Relaxed structures from a DFT study of these cases:
- bulk polar (Pca21) ZrO2; stress-free
- bulk fcc Ag; stress-free
- a shorted capacitor of polar (Pca21) ZrO2 (001) between Ag(111) electrodes; 8 cation planes thick, fcc Ag strained to fit the film, abrupt single-domain model

They can include metastable forms, forms that only their symmetry keeps from distorting, and reference structures, such as a clean host or a free molecule. Many lattices were held, and may come from another functional. Learned potentials proposed many of the starting structures, and made any amorphous part.

The film's bulk crystal (ZrO2), relaxed in r2SCAN+rVV10 with the lattice free:
{"group": "Pca2_1", "cell": {"a": 5.269, "b": 5.059, "c": 5.081}, "sites": [["O", "4a", 0.1321, 0.0707, 0.1352], ["O", "4a", 0.2323, 0.5384, 0.7467], ["Zr", "4a", 0.0308, 0.2671, 0.4981]]}

A periodic stack of film and electrode (50 Ag, 96 O and 48 Zr atoms), relaxed in r2SCAN+rVV10 with its third lattice vector free:
194
Lattice="5.2694 0 0 0 15.1772 0 -0.0844 -5.6968 32.6707" pbc="T T T"
O 4.002 1.121 0.849
O 2.911 6.099 0.758
O 0.276 6.485 0.758
O 1.364 11.461 0.854
O 1.512 3.502 1.127
O 4.128 3.832 1.096
O 1.494 8.752 1.094
O 4.148 9.081 1.129
O 4.234 13.571 1.155
O 1.598 14.192 1.153
Zr 0.011 2.643 2.398
Zr 2.641 4.93 2.409
Zr 0.007 7.655 2.41
Zr 2.645 9.944 2.399
Zr 2.959 -0.103 2.516
Zr 0.324 12.69 2.517
O 1.899 1.526 3.032
O 4.532 11.062 3.035
O 4.319 6.016 3.245
O 1.684 6.57 3.247
O 4.593 0.94 3.321
O 1.958 11.647 3.323
O 3.758 3.558 3.637
O 1.123 9.03 3.637
O 1.092 3.922 3.651
O 3.726 8.666 3.652
O 1.305 14.083 3.749
O 3.94 13.683 3.75
Zr 2.437 2.548 4.956
Zr 5.034 4.987 4.95
Zr 2.398 7.603 4.951
Zr 5.071 10.043 4.955
Zr 5.13 -0.134 5.059
Zr 2.495 12.724 5.059
O 3.314 0.872 5.708
O 0.709 1.579 5.709
O 3.279 5.959 5.733
O 0.644 6.632 5.736
O 3.344 11.011 5.71
O 0.679 11.718 5.709
O 4.023 3.572 6.199
O 1.399 3.946 6.209
O 4.033 8.645 6.211
O 1.388 9.019 6.202
O 4.039 13.693 6.303
O 1.404 14.075 6.302
Zr 0.138 2.603 7.51
Zr 2.752 4.946 7.522
Zr 0.119 7.65 7.524
Zr 2.774 9.988 7.513
Zr 2.787 -0.099 7.574
Zr 0.152 12.691 7.575
O 4.569 0.877 8.222
O 1.915 1.609 8.228
O 4.532 5.938 8.225
O 1.897 6.655 8.23
O 4.55 10.983 8.232
O 1.935 11.715 8.223
O 3.846 -1.489 8.83
O 1.211 -1.096 8.828
O 3.827 3.567 8.775
O 1.187 3.967 8.78
O 3.823 8.626 8.785
O 1.193 9.028 8.78
Zr 5.078 -0.117 10.091
Zr 2.436 2.594 10.066
Zr 5.064 4.952 10.058
Zr 2.426 7.649 10.066
Zr 5.069 10 10.073
Zr 2.443 12.707 10.093
O 3.278 0.856 10.731
O 0.648 1.622 10.736
O 3.273 5.916 10.727
O 0.637 6.682 10.731
O 3.282 10.972 10.741
O 0.642 11.74 10.731
O 4.002 3.564 11.331
O 1.367 3.978 11.334
O 3.998 8.617 11.342
O 1.366 9.038 11.342
O 4.004 -1.498 11.369
O 1.368 -1.085 11.365
Zr 2.785 -0.105 12.61
Zr 0.145 2.586 12.589
Zr 2.78 4.962 12.59
Zr 0.147 7.646 12.599
Zr 2.785 10.018 12.606
Zr 0.152 12.692 12.618
O 4.607 0.81 13.2
O 1.965 1.667 13.201
O 4.602 5.874 13.194
O 1.973 6.738 13.185
O 4.612 10.918 13.196
O 1.98 11.796 13.195
O 3.864 -1.52 13.921
O 1.24 -1.062 13.916
O 3.859 3.546 13.886
O 1.219 3.997 13.889
O 3.872 8.602 13.904
O 1.23 9.062 13.905
Zr 2.41 -2.456 15.142
Zr 5.051 -0.139 15.115
Zr 2.404 2.617 15.104
Zr 5.038 4.935 15.114
Zr 2.416 7.675 15.106
Zr 5.044 9.99 15.134
O 3.153 5.812 15.528
O 0.538 6.791 15.529
O 3.149 10.848 15.514
O 0.512 11.868 15.513
O 3.177 0.766 15.557
O 0.536 1.71 15.562
O 3.917 -1.528 16.509
O 1.267 -1.014 16.502
O 3.907 3.494 16.453
O 1.28 4.033 16.455
O 3.905 8.546 16.494
O 1.282 9.071 16.491
Zr 0.141 -2.596 17.513
Zr 2.775 0.054 17.507
Zr 0.137 2.484 17.502
Zr 2.78 5.057 17.49
Zr 0.153 7.49 17.502
Zr 2.776 10.12 17.507
O 4.687 5.673 17.729
O 4.684 10.753 17.723
O 2.048 11.945 17.726
O 2.031 1.86 17.818
O 4.651 0.705 17.897
O 2.033 6.846 17.851
Ag 1.928 3.131 20.073
Ag 4.568 4.347 20.088
Ag 1.858 -3.204 20.221
Ag 4.437 -1.665 20.21
Ag 1.881 8.988 20.214
Ag 4.504 10.454 20.21
Ag 1.759 -0.341 20.256
Ag 4.36 1.363 20.259
Ag 1.866 6.019 20.294
Ag 4.517 7.609 20.34
Ag 0.992 1.442 22.331
Ag 3.596 2.955 22.412
Ag 0.979 4.46 22.437
Ag 3.595 -3.227 22.462
Ag 0.894 -1.745 22.499
Ag 3.54 -0.144 22.452
Ag 3.686 5.944 22.459
Ag 1.025 7.461 22.548
Ag 0.969 10.482 22.494
Ag 3.584 9.015 22.568
Ag 0.06 -0.096 24.598
Ag 2.666 1.439 24.629
Ag 2.706 -1.682 24.669
Ag 0.093 2.976 24.654
Ag 2.747 4.447 24.707
Ag 0.054 -3.202 24.771
Ag 0.104 5.932 24.781
Ag 2.755 7.47 24.786
Ag 0.119 8.979 24.776
Ag 2.705 10.514 24.811
Ag 1.777 -0.135 26.83
Ag 4.448 1.434 26.821
Ag 4.472 -1.594 26.917
Ag 1.851 2.901 26.925
Ag 4.528 -4.693 27.049
Ag 1.828 -3.112 27.028
Ag 4.481 4.407 27.021
Ag 1.898 5.928 27.025
Ag 4.485 7.441 27.055
Ag 1.842 8.992 27.066
Ag 3.485 -0.074 29.006
Ag 0.855 1.37 29.026
Ag 3.679 -3.1 29.173
Ag 0.957 -1.576 29.207
Ag 3.597 2.861 29.207
Ag 1.055 4.38 29.197
Ag 0.992 7.368 29.206
Ag 3.619 9.058 29.217
Ag 1.028 -4.559 29.336
Ag 3.681 5.798 29.333
O 0.707 0.074 31.042
O 3.343 1.12 31.044
O 3.405 -2.036 31.218
O 0.766 3.224 31.212
O 1.009 7.701 31.39
O 3.645 8.655 31.39
O 1.16 -4.405 31.879
O 3.791 5.593 31.89
Zr 4.307 -0.355 32.154
Zr 1.673 1.546 32.157
Zr 2.659 7.198 32.417
Zr 0.026 9.166 32.411
Zr 2.657 -3.223 32.611
Zr 0.022 4.411 32.611
